Relaxed point defects in Sr2RuH6 (Fm-3m)

Each is one defect in a periodic cell, named by the atoms that it adds and removes. Nearby atoms may have rearranged, and its site needn't be the most stable one. Unless it was free, the lattice is the bulk crystal's, which may come from another functional.

One Ru vacancy (H48Ru7Sr16), relaxed in r2SCAN:
71
Lattice="7.5908 0 -7.5908 -7.5908 -7.5908 0 0 7.5908 -7.5908" pbc="T T T"
H 3.793 3.76 -13.465
H 0.216 0.131 -13.402
Sr 5.809 5.766 -13.395
Sr 1.943 1.914 -13.119
H -0.01 -2.111 -11.373
H -2.075 -0.043 -11.373
H 3.811 1.689 -11.355
Ru -0.002 3.762 -11.378
H 1.72 3.777 -11.356
H 5.879 3.763 -11.395
H 3.797 5.847 -11.395
Ru 3.797 7.557 -11.396
H 2.089 -0.035 -11.341
H -0.003 2.053 -11.345
H 0.002 -3.852 -9.666
H -3.835 -0.033 -9.666
H 3.811 -0.046 -9.671
H -0.014 3.768 -9.674
Sr -1.914 -1.942 -9.505
Sr 1.913 -1.924 -9.484
Sr 5.686 1.799 -9.5
Sr -1.895 1.877 -9.482
Sr 1.896 1.863 -9.451
Sr 1.827 5.65 -9.497
H -0.004 -0.038 -9.306
H 3.791 3.76 -9.307
H 0.026 -6.037 -7.594
H 0.068 -5.27 -7.591
H 2.044 -3.852 -7.591
H -2.066 -3.843 -7.59
H -3.83 -2.092 -7.59
H 3.799 -2.146 -7.59
H -0.005 -1.752 -7.59
H -1.717 -0.038 -7.59
Ru -0.003 -0.037 -7.59
H 1.717 -0.04 -7.59
H 5.658 0.089 -7.59
H -0.006 1.682 -7.59
H -3.861 2.006 -7.59
H 3.798 2.063 -7.59
Ru -3.823 3.736 -7.59
H -2.113 3.741 -7.59
H 2.091 3.757 -7.59
Ru 3.795 3.765 -7.59
H 0.101 5.585 -7.591
H -3.8 -3.83 -5.874
H -0.004 -0.038 -5.875
Sr -1.905 -5.792 -5.68
Sr -5.764 -1.941 -5.684
Sr -1.914 -1.943 -5.676
Sr 1.913 -1.924 -5.697
Sr -1.895 1.876 -5.699
Sr 1.896 1.862 -5.73
H 0.001 -3.853 -5.515
H -3.835 -0.033 -5.514
H 3.811 -0.046 -5.51
H -0.014 3.767 -5.507
H -3.78 -5.902 -3.826
H -5.87 -3.813 -3.825
H -1.711 -3.828 -3.786
H -0.01 -2.111 -3.808
H -3.793 -1.744 -3.785
Ru -3.794 -0.034 -3.785
H -2.075 -0.043 -3.808
H 2.089 -0.035 -3.839
H -0.002 2.053 -3.835
Ru -0.002 3.762 -3.803
Sr -5.647 -5.676 -2.062
Sr -1.782 -1.824 -1.785
H 0.217 0.134 -1.775
H -3.797 -3.831 -1.715
